Relaxed structures from a DFT study of SiH2OH adsorbed on Si-terminated Mo3Si(110)

They can include metastable forms and reference structures, such as a clean host or a free molecule. Learned potentials proposed many of the starting structures, and made any amorphous part.

A slab (H3Mo48OSi25), relaxed in rev-vdW-DF2 with the first 32 atoms held:
77
Lattice="11.9807 0 0 -3.9936 11.2955 0 0 0 22.5" pbc="T T F"
Si 5.99 0 6
Si 9.984 1.412 6
Si 1.997 2.824 6
Si 5.99 4.236 6
Si -1.997 5.648 6
Si 1.997 7.06 6
Si 5.99 8.472 6
Si -1.997 9.884 6
Mo 0.499 0.706 6.865
Mo 3.494 0.706 6.865
Mo -0.499 3.53 6.865
Mo 8.486 3.53 6.865
Mo 4.493 6.354 6.865
Mo 7.488 6.354 6.865
Mo 0.499 9.178 6.865
Mo 3.494 9.178 6.865
Mo 7.987 0.706 7.729
Mo 5.99 2.118 7.729
Mo 3.994 3.53 7.729
Mo 1.997 4.942 7.729
Mo 0 6.354 7.729
Mo -1.997 7.766 7.729
Mo 7.987 9.178 7.729
Mo 5.99 10.589 7.729
Mo 1.498 2.118 8.594
Mo 10.483 2.118 8.594
Mo 6.489 4.942 8.594
Mo 9.485 4.942 8.594
Mo 2.496 7.766 8.594
Mo 5.491 7.766 8.594
Mo -1.498 10.589 8.594
Mo 1.498 10.589 8.594
Si 0.005 0.009 9.44
Si 3.985 1.404 9.429
Si 8.006 2.836 9.445
Si -0.019 4.225 9.444
Si 4.001 5.656 9.426
Si 7.976 7.052 9.443
Si 0.001 8.484 9.438
Si 3.994 9.871 9.439
Mo 9.458 0.609 10.325
Mo 6.56 0.793 10.312
Mo 5.434 3.443 10.318
Mo 2.552 3.616 10.317
Mo 1.428 6.266 10.314
Mo -1.469 6.454 10.321
Mo -2.581 9.116 10.312
Mo 6.57 9.256 10.312
Mo 3.975 7.747 11.138
Mo 0.017 10.606 11.14
Mo 1.994 0.713 11.158
Mo 0 2.117 11.177
Mo 9.988 3.534 11.173
Mo 7.989 4.941 11.177
Mo 5.99 6.343 11.153
Mo 1.997 9.177 11.154
Mo 4.45 2.055 12.101
Mo 7.54 2.168 12.117
Mo 0.44 4.886 12.113
Mo 3.539 5.005 12.101
Mo -0.445 7.841 12.09
Mo 4.441 10.506 12.091
Mo 8.386 7.708 12.224
Mo 7.595 10.672 12.258
Si 5.977 8.524 12.632
Si -1.969 9.831 12.644
Si 6.041 0.064 12.682
Si 9.94 1.332 12.709
Si 2.042 2.893 12.688
Si 5.948 4.167 12.689
Si -1.965 5.74 12.717
Si 1.948 6.992 12.684
H 7.606 10.517 14.084
Si 8.12 8.912 14.441
H -2.711 9.349 15.299
H 6.221 8.066 15.387
O 7.029 8.537 15.649

A slab (H3Mo48OSi25), relaxed in rev-vdW-DF2 with the first 32 atoms held:
77
Lattice="11.9807 0 0 -3.9936 11.2955 0 0 0 22.5" pbc="T T F"
Si 5.99 0 6
Si 9.984 1.412 6
Si 1.997 2.824 6
Si 5.99 4.236 6
Si -1.997 5.648 6
Si 1.997 7.06 6
Si 5.99 8.472 6
Si -1.997 9.884 6
Mo 0.499 0.706 6.865
Mo 3.494 0.706 6.865
Mo -0.499 3.53 6.865
Mo 8.486 3.53 6.865
Mo 4.493 6.354 6.865
Mo 7.488 6.354 6.865
Mo 0.499 9.178 6.865
Mo 3.494 9.178 6.865
Mo 7.987 0.706 7.729
Mo 5.99 2.118 7.729
Mo 3.994 3.53 7.729
Mo 1.997 4.942 7.729
Mo 0 6.354 7.729
Mo -1.997 7.766 7.729
Mo 7.987 9.178 7.729
Mo 5.99 10.589 7.729
Mo 1.498 2.118 8.594
Mo 10.483 2.118 8.594
Mo 6.489 4.942 8.594
Mo 9.485 4.942 8.594
Mo 2.496 7.766 8.594
Mo 5.491 7.766 8.594
Mo -1.498 10.589 8.594
Mo 1.498 10.589 8.594
Si 0.005 0.01 9.428
Si 3.981 1.409 9.438
Si 7.988 2.841 9.437
Si 0.004 4.234 9.434
Si 3.989 5.649 9.433
Si 7.987 7.043 9.437
Si 0.013 8.475 9.438
Si 3.989 9.874 9.428
Mo 9.421 0.62 10.317
Mo 6.551 0.797 10.315
Mo 5.405 3.471 10.321
Mo 2.528 3.617 10.338
Mo 1.465 6.268 10.336
Mo -1.411 6.413 10.322
Mo -2.558 9.088 10.315
Mo 6.554 9.264 10.317
Mo 1.98 0.68 11.145
Mo 2.013 9.203 11.146
Mo 0 10.59 11.149
Mo -0.012 2.108 11.154
Mo 9.971 3.516 11.159
Mo 7.987 4.942 11.163
Mo 6.004 6.368 11.159
Mo 4.005 7.776 11.154
Mo 4.441 2.021 12.075
Mo 7.524 2.183 12.114
Mo 8.45 7.701 12.114
Mo -0.445 7.863 12.076
Mo 4.447 10.525 12.104
Mo 7.534 10.653 12.104
Mo 0.393 4.792 12.233
Mo 3.604 5.097 12.232
Si 6.037 0.068 12.689
Si 9.933 1.345 12.688
Si 2.067 2.809 12.692
Si 5.957 4.165 12.694
Si -1.963 5.718 12.693
Si 1.927 7.07 12.69
Si 6.041 8.538 12.688
Si -2.042 9.815 12.689
H 0.254 4.889 14.025
H 3.747 4.991 14.029
Si 2.011 4.928 14.092
O 2.078 4.944 15.733
H 1.235 4.835 16.203

A slab (H3Mo48OSi25), relaxed in rev-vdW-DF2 with the first 32 atoms held:
77
Lattice="11.9807 0 0 -3.9936 11.2955 0 0 0 22.5" pbc="T T F"
Si 5.99 0 6
Si 9.984 1.412 6
Si 1.997 2.824 6
Si 5.99 4.236 6
Si -1.997 5.648 6
Si 1.997 7.06 6
Si 5.99 8.472 6
Si -1.997 9.884 6
Mo 0.499 0.706 6.865
Mo 3.494 0.706 6.865
Mo -0.499 3.53 6.865
Mo 8.486 3.53 6.865
Mo 4.493 6.354 6.865
Mo 7.488 6.354 6.865
Mo 0.499 9.178 6.865
Mo 3.494 9.178 6.865
Mo 7.987 0.706 7.729
Mo 5.99 2.118 7.729
Mo 3.994 3.53 7.729
Mo 1.997 4.942 7.729
Mo 0 6.354 7.729
Mo -1.997 7.766 7.729
Mo 7.987 9.178 7.729
Mo 5.99 10.589 7.729
Mo 1.498 2.118 8.594
Mo 10.483 2.118 8.594
Mo 6.489 4.942 8.594
Mo 9.485 4.942 8.594
Mo 2.496 7.766 8.594
Mo 5.491 7.766 8.594
Mo -1.498 10.589 8.594
Mo 1.498 10.589 8.594
Si 0.003 0.006 9.434
Si 3.983 1.397 9.437
Si 7.986 2.838 9.438
Si -0.01 4.219 9.435
Si 7.979 7.047 9.431
Si 0.015 8.478 9.44
Si 3.982 9.861 9.441
Si 3.998 5.661 9.461
Mo 9.417 0.63 10.31
Mo 6.548 0.789 10.315
Mo 5.4 3.469 10.318
Mo 2.546 3.601 10.292
Mo 1.468 6.248 10.312
Mo -1.44 6.435 10.312
Mo -2.547 9.092 10.31
Mo 6.542 9.254 10.337
Mo 6.012 6.353 11.143
Mo 1.992 0.701 11.162
Mo -0.002 2.108 11.16
Mo 9.98 3.524 11.159
Mo 7.991 4.939 11.157
Mo 4.003 7.773 11.2
Mo 2 9.178 11.166
Mo -0.002 10.584 11.16
Mo 4.434 2.035 12.077
Mo 7.533 2.174 12.108
Mo 0.432 4.848 12.074
Mo 8.458 7.71 12.095
Mo -0.478 7.83 12.107
Mo 4.46 10.553 12.101
Mo 7.553 10.684 12.084
Mo 3.593 5.09 12.254
Si 6.036 0.061 12.687
Si 9.938 1.354 12.691
Si 2.061 2.915 12.668
Si 5.961 4.135 12.68
Si -1.957 5.706 12.684
Si 1.864 6.977 12.662
Si 6.075 8.561 12.723
Si -2.042 9.823 12.691
Si 4.622 6.69 13.882
H 3.658 5.17 14.043
H 3.173 8.299 14.619
H 5.782 6.284 14.729
O 3.832 7.677 14.975

A slab (H3Mo48OSi25), relaxed in rev-vdW-DF2 with the first 32 atoms held:
77
Lattice="11.9807 0 0 -3.9936 11.2955 0 0 0 22.5" pbc="T T F"
Si 5.99 0 6
Si 9.984 1.412 6
Si 1.997 2.824 6
Si 5.99 4.236 6
Si -1.997 5.648 6
Si 1.997 7.06 6
Si 5.99 8.472 6
Si -1.997 9.884 6
Mo 0.499 0.706 6.865
Mo 3.494 0.706 6.865
Mo -0.499 3.53 6.865
Mo 8.486 3.53 6.865
Mo 4.493 6.354 6.865
Mo 7.488 6.354 6.865
Mo 0.499 9.178 6.865
Mo 3.494 9.178 6.865
Mo 7.987 0.706 7.729
Mo 5.99 2.118 7.729
Mo 3.994 3.53 7.729
Mo 1.997 4.942 7.729
Mo 0 6.354 7.729
Mo -1.997 7.766 7.729
Mo 7.987 9.178 7.729
Mo 5.99 10.589 7.729
Mo 1.498 2.118 8.594
Mo 10.483 2.118 8.594
Mo 6.489 4.942 8.594
Mo 9.485 4.942 8.594
Mo 2.496 7.766 8.594
Mo 5.491 7.766 8.594
Mo -1.498 10.589 8.594
Mo 1.498 10.589 8.594
Si 0.005 0.007 9.436
Si 3.985 1.403 9.433
Si 8.004 2.837 9.446
Si -0.016 4.227 9.438
Si 4.002 5.656 9.429
Si 7.976 7.049 9.434
Si 0.005 8.486 9.436
Si 3.994 9.871 9.437
Mo 9.45 0.612 10.323
Mo 6.554 0.792 10.314
Mo 5.435 3.442 10.32
Mo 2.557 3.612 10.318
Mo 1.433 6.263 10.314
Mo -1.469 6.456 10.317
Mo -2.579 9.115 10.311
Mo 6.561 9.245 10.321
Mo 3.981 7.75 11.143
Mo 1.995 0.708 11.17
Mo 0.004 2.127 11.163
Mo 9.99 3.542 11.168
Mo 7.99 4.947 11.178
Mo 5.99 6.343 11.153
Mo 2.001 9.174 11.151
Mo 0.015 10.601 11.155
Mo 4.455 2.059 12.11
Mo 7.536 2.169 12.12
Mo 0.439 4.88 12.108
Mo 3.542 5.005 12.106
Mo -0.431 7.837 12.072
Mo 4.434 10.499 12.086
Mo 8.421 7.74 12.221
Mo 7.576 10.715 12.194
Si 6.048 0.066 12.688
Si 9.93 1.353 12.698
Si 2.045 2.9 12.69
Si 5.951 4.172 12.691
Si -1.959 5.743 12.712
Si 1.955 6.989 12.681
Si 5.98 8.517 12.674
Si -1.919 9.864 12.693
H 7.513 10.667 14.031
Si 8.149 9.118 14.249
O -2.135 9.815 14.605
H -2.104 10.692 15.04
H 7.587 9.025 15.633

A slab (H3Mo48OSi25), relaxed in rev-vdW-DF2 with the first 32 atoms held:
77
Lattice="11.9807 0 0 -3.9936 11.2955 0 0 0 22.5" pbc="T T F"
Si 5.99 0 6
Si 9.984 1.412 6
Si 1.997 2.824 6
Si 5.99 4.236 6
Si -1.997 5.648 6
Si 1.997 7.06 6
Si 5.99 8.472 6
Si -1.997 9.884 6
Mo 0.499 0.706 6.865
Mo 3.494 0.706 6.865
Mo -0.499 3.53 6.865
Mo 8.486 3.53 6.865
Mo 4.493 6.354 6.865
Mo 7.488 6.354 6.865
Mo 0.499 9.178 6.865
Mo 3.494 9.178 6.865
Mo 7.987 0.706 7.729
Mo 5.99 2.118 7.729
Mo 3.994 3.53 7.729
Mo 1.997 4.942 7.729
Mo 0 6.354 7.729
Mo -1.997 7.766 7.729
Mo 7.987 9.178 7.729
Mo 5.99 10.589 7.729
Mo 1.498 2.118 8.594
Mo 10.483 2.118 8.594
Mo 6.489 4.942 8.594
Mo 9.485 4.942 8.594
Mo 2.496 7.766 8.594
Mo 5.491 7.766 8.594
Mo -1.498 10.589 8.594
Mo 1.498 10.589 8.594
Si 0.006 0.012 9.438
Si 3.991 1.393 9.435
Si 7.987 2.824 9.434
Si -0.01 4.224 9.433
Si 4.005 5.657 9.438
Si 7.977 7.045 9.436
Si 0.005 8.479 9.429
Si 3.976 9.873 9.434
Mo 9.417 0.637 10.315
Mo 5.452 3.44 10.318
Mo 2.558 3.616 10.315
Mo 1.436 6.266 10.318
Mo -1.438 6.439 10.319
Mo -2.558 9.09 10.319
Mo 6.548 9.264 10.319
Mo 6.556 0.795 10.357
Mo 1.985 9.151 11.146
Mo -0.024 10.568 11.149
Mo 1.987 0.701 11.158
Mo 0.004 2.125 11.151
Mo 9.982 3.534 11.162
Mo 7.988 4.941 11.165
Mo 5.993 6.353 11.16
Mo 3.991 7.753 11.159
Mo 4.422 2.05 12.065
Mo 0.453 4.879 12.106
Mo 3.536 4.998 12.113
Mo 8.438 7.697 12.106
Mo -0.453 7.831 12.104
Mo 4.451 10.499 12.06
Mo 7.53 10.65 12.114
Mo 7.595 2.258 12.246
Si 5.978 0.006 12.67
Si 9.977 1.349 12.674
Si 2.035 2.886 12.685
Si 5.928 4.182 12.69
Si -1.952 5.712 12.688
Si 1.951 6.987 12.69
Si 6.032 8.528 12.69
Si -2.055 9.814 12.692
H 7.596 2.438 14.085
Si 7.036 0.975 14.536
H 4.953 11.129 14.97
O 8.162 0.173 15.44
H 6.063 1.44 15.562

A slab (H3Mo48OSi25), relaxed in rev-vdW-DF2 with the first 32 atoms held:
77
Lattice="11.9807 0 0 -3.9936 11.2955 0 0 0 22.5" pbc="T T F"
Si 5.99 0 6
Si 9.984 1.412 6
Si 1.997 2.824 6
Si 5.99 4.236 6
Si -1.997 5.648 6
Si 1.997 7.06 6
Si 5.99 8.472 6
Si -1.997 9.884 6
Mo 0.499 0.706 6.865
Mo 3.494 0.706 6.865
Mo -0.499 3.53 6.865
Mo 8.486 3.53 6.865
Mo 4.493 6.354 6.865
Mo 7.488 6.354 6.865
Mo 0.499 9.178 6.865
Mo 3.494 9.178 6.865
Mo 7.987 0.706 7.729
Mo 5.99 2.118 7.729
Mo 3.994 3.53 7.729
Mo 1.997 4.942 7.729
Mo 0 6.354 7.729
Mo -1.997 7.766 7.729
Mo 7.987 9.178 7.729
Mo 5.99 10.589 7.729
Mo 1.498 2.118 8.594
Mo 10.483 2.118 8.594
Mo 6.489 4.942 8.594
Mo 9.485 4.942 8.594
Mo 2.496 7.766 8.594
Mo 5.491 7.766 8.594
Mo -1.498 10.589 8.594
Mo 1.498 10.589 8.594
Si 0.008 0.008 9.428
Si 3.99 1.415 9.433
Si 7.986 2.837 9.438
Si 0.001 4.222 9.438
Si 3.997 5.645 9.434
Si 7.979 7.052 9.428
Si 0.015 8.478 9.437
Si 3.978 9.877 9.437
Mo 9.42 0.618 10.315
Mo 6.517 0.807 10.322
Mo 5.42 3.471 10.337
Mo 2.567 3.589 10.337
Mo 1.47 6.253 10.322
Mo -1.433 6.442 10.315
Mo -2.556 9.089 10.317
Mo 6.549 9.267 10.317
Mo -0.019 2.094 11.146
Mo 9.983 3.53 11.149
Mo 8.006 4.966 11.146
Mo 1.991 0.691 11.153
Mo 5.996 6.368 11.154
Mo 4.003 7.783 11.159
Mo 1.997 9.178 11.163
Mo -0.009 10.572 11.159
Mo 7.561 2.2 12.076
Mo 0.425 4.859 12.075
Mo 8.441 7.702 12.104
Mo -0.45 7.822 12.114
Mo 4.443 10.534 12.114
Mo 7.533 10.654 12.104
Mo 4.385 1.965 12.232
Mo 3.602 5.094 12.232
Si 6.045 0.055 12.695
Si 9.934 1.346 12.689
Si 1.961 2.886 12.69
Si 6.024 4.174 12.691
Si -1.948 5.714 12.689
Si 1.941 7.004 12.693
Si 6.036 8.542 12.688
Si -2.042 9.814 12.688
H 4.529 1.867 14.029
H 3.461 5.194 14.024
Si 3.989 3.517 14.091
O 4 3.452 15.732
H 3.816 4.28 16.204
